Relaxed crystal structures

Au3AsSe4 (Pmn21), relaxed in r2SCAN+rVV10:
{"group": "Pmn2_1", "cell": {"a": 7.426, "b": 7.104, "c": 7.952}, "sites": [["Au", "2a", 0, 0.1395, 0], ["Au", "4b", 0.1889, 0.2286, 0.3327], ["As", "2a", 0, 0.7813, 0.4225], ["Se", "2a", 0, 0.0904, 0.559], ["Se", "2a", 0, 0.8028, -0.035], ["Se", "4b", 0.2458, 0.6204, 0.5577]]}

Ag3AsSe4 (Pmn21), no spin, relaxed in r2SCAN+rVV10:
{"group": "Pmn2_1", "cell": {"a": 7.984, "b": 7.41, "c": 6.664}, "sites": [["Ag", "2a", 0, 0.1641, 0], ["Ag", "4b", 0.2009, 0.2792, 0.371], ["As", "2a", 0, 0.8, 0.4], ["Se", "2a", 0, 0.0761, 0.5759], ["Se", "2a", 0, 0.8144, 0.0473], ["Se", "4b", 0.2349, 0.6293, 0.4988]]}

Au3AsTe4 (Pmn21), relaxed in r2SCAN+rVV10:
{"group": "Pmn2_1", "cell": {"a": 7.886, "b": 7.713, "c": 7.99}, "sites": [["Au", "2a", 0, 0.1309, 0], ["Au", "4b", 0.1871, 0.2454, 0.3336], ["As", "2a", 0, 0.8315, 0.4055], ["Te", "2a", 0, 0.1236, 0.5816], ["Te", "2a", 0, 0.795, -0.0221], ["Te", "4b", 0.2449, 0.639, 0.5286]]}

Ag3SbS4 (Pmn21), relaxed in r2SCAN+rVV10:
{"group": "Pmn2_1", "cell": {"a": 7.985, "b": 7.081, "c": 6.715}, "sites": [["Ag", "2a", 0, 0.1535, 0], ["Ag", "4b", 0.2379, 0.3155, 0.467], ["Sb", "2a", 0, 0.8205, 0.4841], ["S", "2a", 0, 0.1296, 0.6185], ["S", "2a", 0, 0.819, 0.1319], ["S", "4b", 0.2417, 0.656, 0.5961]]}
